Relaxed structures: Cmcm LaRh(010) on Fm-3m NiSi2(110)

6 cells of LaRh(010) on 5 of NiSi2(110), with [201] along [1-11]; the film is strained by +4.8% and −0.1% in the plane and −3.8% along its normal. The learned potential PET-MAD placed the film on the substrate, for up to three pairs of terminations. DFT then relaxed up to 6 Å on each side of the interface, with the rest of the substrate held and the rest of the film rigid, and the same atoms of each slab alone.

The interface (24 La, 35 Ni, 24 Rh and 70 Si atoms), relaxed in r2SCAN+rVV10:
153
Lattice="-7.6007 5.3745 0 -3.8004 -10.7491 0 0 0 35.84" pbc="T T F"
Si -5.696 -9.32 6.869
Si -5.696 -6.797 6.867
Si -9.497 -3.945 6.869
Si -5.696 -3.946 6.869
Si -1.896 -3.945 6.869
Si -9.496 -1.422 6.867
Si -5.696 -1.422 6.867
Si -1.895 -1.422 6.867
Si -5.696 1.429 6.869
Si -5.696 3.952 6.867
Ni -11.398 -5.37 6.979
Ni -7.597 -5.37 6.979
Ni -3.797 -5.37 6.979
Ni -7.597 0.004 6.979
Ni -3.797 0.004 6.979
Si -3.798 -9.396 8.766
Si -7.599 -6.722 8.765
Si -3.799 -6.722 8.765
Si -7.598 -4.021 8.766
Si -3.798 -4.021 8.766
Si -7.599 -1.348 8.765
Si -3.799 -1.348 8.765
Si -7.598 1.353 8.766
Si -3.798 1.353 8.766
Si -7.599 4.027 8.765
Ni -5.699 -8.059 8.918
Ni -9.499 -2.685 8.918
Ni -5.699 -2.685 8.918
Ni -1.899 -2.685 8.918
Ni -5.699 2.69 8.918
Si -9.501 -6.703 10.717
Si -5.701 -6.703 10.717
Ni -7.601 -5.373 10.709
Ni -3.801 -5.373 10.709
Si -9.5 -4.045 10.715
Si -5.7 -4.045 10.715
Si -1.9 -4.045 10.715
Si -9.501 -1.328 10.717
Si -5.701 -1.328 10.717
Si -1.9 -1.328 10.717
Ni -7.601 0.001 10.709
Ni -3.801 0.001 10.709
Ni 0 0.001 10.709
Si -5.7 1.33 10.715
Si -1.899 1.33 10.715
Si -3.8 -9.405 12.594
Ni -5.701 -8.062 12.594
Si -7.601 -6.718 12.594
Si -3.8 -6.718 12.594
Si -7.601 -4.031 12.594
Si -3.8 -4.031 12.594
Ni -9.501 -2.687 12.594
Ni -5.701 -2.687 12.594
Ni -1.9 -2.687 12.594
Si -7.601 -1.344 12.594
Si -3.8 -1.344 12.594
Si -7.601 1.344 12.594
Si -3.8 1.344 12.594
Ni -5.701 2.687 12.594
Si -7.601 4.031 12.594
Ni -3.801 -5.375 14.428
Si -5.702 -6.723 14.489
Ni -7.605 -5.394 14.489
Si -9.494 -4.043 14.467
Si -5.711 -4.047 14.476
Si -1.901 -4.027 14.488
Si -9.492 -1.329 14.476
Si -5.709 -1.333 14.468
Si -1.892 -1.331 14.483
Ni -7.598 0.018 14.489
Ni -3.818 0.011 14.5
Si -1.91 1.33 14.483
Ni -7.585 5.363 14.5
Si -5.709 1.371 14.556
Si -5.694 4.003 14.557
Ni -5.708 -8.082 16.318
Si -3.816 -6.748 16.317
Si -3.787 -4.003 16.317
Ni -9.498 -2.671 16.292
Ni -5.706 -2.705 16.292
Ni -1.895 -2.67 16.317
Si -3.814 -9.429 16.426
Si -7.57 -4.055 16.43
Si -7.634 -1.322 16.429
Si -3.789 -1.322 16.425
Si -7.605 -6.72 16.471
Si -7.599 1.344 16.471
Si -3.803 1.35 16.474
Ni -5.702 2.686 16.485
Si -7.601 4.022 16.473
Ni -3.802 -5.376 18.032
Si -9.52 -4.056 18.069
Si -5.685 -1.321 18.069
Si -5.663 -9.312 18.292
Si -5.615 -6.707 18.306
Ni -7.604 -5.397 18.283
Si -1.988 -4.046 18.304
Si -1.941 -1.441 18.291
Ni -7.6 0.02 18.282
Ni -3.764 0.02 18.298
Ni -0.039 -0.023 18.297
Si -5.73 -4.009 18.486
Si -9.473 -1.368 18.486
Si -5.619 1.328 18.569
Si -5.785 4.044 18.57
Rh -4.926 -8.051 20.178
Rh -2.68 -2.705 20.174
La -7.559 -7.282 20.784
La -3.802 -5.38 20.812
Rh -6.558 -4.414 20.779
Rh -8.644 -0.962 20.778
La -7.645 1.906 20.783
La -9.435 -3.668 20.857
La -5.768 -1.709 20.856
La -1.903 -0.003 20.939
Rh -4.783 0.878 20.889
Rh -6.621 4.497 20.89
Rh -2.828 -7.15 23.109
Rh -8.491 -5.424 23.093
Rh -4.76 -3.588 23.103
Rh -6.702 0.055 23.093
Rh -0.875 -1.724 23.197
Rh -2.913 1.733 23.193
La -5.7 -6.272 23.744
La -1.897 -4.469 23.744
La -7.599 -2.684 23.745
La -3.785 -9.82 23.791
La -3.812 -0.92 23.794
La -5.698 2.691 23.769
La -2.847 -7.163 26.177
La -8.547 -5.371 26.177
La -4.747 -3.58 26.177
La -0.947 -1.788 26.177
La -6.647 0.004 26.177
La -2.847 1.795 26.177
Rh -3.793 -9.848 26.693
Rh -5.694 -6.265 26.693
Rh -1.893 -4.473 26.693
Rh -7.594 -2.682 26.693
Rh -3.793 -0.89 26.693
Rh -5.694 2.693 26.693
Rh -7.583 -7.189 28.607
Rh -3.783 -5.398 28.607
Rh -9.484 -3.606 28.607
Rh -5.683 -1.815 28.607
Rh -1.883 -0.023 28.607
Rh -7.583 1.768 28.607
La -4.741 -8.074 29.191
La -6.641 -4.491 29.191
La -2.841 -2.7 29.191
La -8.541 -0.908 29.191
La -4.741 0.883 29.191
La -6.641 4.467 29.191

The strained slab of Cmcm LaRh(010) alone (24 La and 24 Rh atoms), relaxed in r2SCAN+rVV10:
48
Lattice="-7.6007 5.3745 0 -3.8004 -10.7491 0 0 0 21.6" pbc="T T F"
La -5.689 -1.774 6.446
La -7.53 1.814 6.435
La -7.508 -7.13 6.472
La -3.727 -5.341 6.47
La -9.493 -3.582 6.487
La -1.894 0.01 6.46
Rh -4.556 -8.076 7.106
Rh -6.759 -4.651 7.101
Rh -2.943 -2.862 7.112
Rh -8.288 -0.875 7.095
Rh -4.568 0.829 7.1
Rh -6.804 4.277 7.096
Rh -2.719 -7.101 8.959
Rh -8.68 -5.42 8.954
Rh -4.863 -3.626 8.971
Rh -1.069 -1.818 8.994
Rh -6.531 0.054 9.013
Rh -2.754 1.845 8.971
La -3.787 -9.851 9.572
La -5.679 -6.276 9.56
La -1.873 -4.483 9.561
La -7.577 -2.692 9.57
La -3.783 -0.901 9.569
La -5.682 2.679 9.559
La -2.836 -7.161 11.99
La -8.537 -5.37 11.99
La -4.736 -3.578 11.99
La -0.936 -1.786 11.99
La -6.636 0.005 11.99
La -2.836 1.797 11.99
Rh -3.783 -9.846 12.507
Rh -5.683 -6.263 12.507
Rh -1.882 -4.472 12.507
Rh -7.583 -2.68 12.507
Rh -3.783 -0.889 12.507
Rh -5.683 2.694 12.507
Rh -7.573 -7.188 14.421
Rh -3.772 -5.396 14.421
Rh -9.473 -3.605 14.421
Rh -5.672 -1.813 14.421
Rh -1.872 -0.022 14.421
Rh -7.573 1.77 14.421
La -4.73 -8.073 15.005
La -6.63 -4.49 15.005
La -2.83 -2.698 15.005
La -8.53 -0.907 15.005
La -4.73 0.885 15.005
La -6.63 4.468 15.005
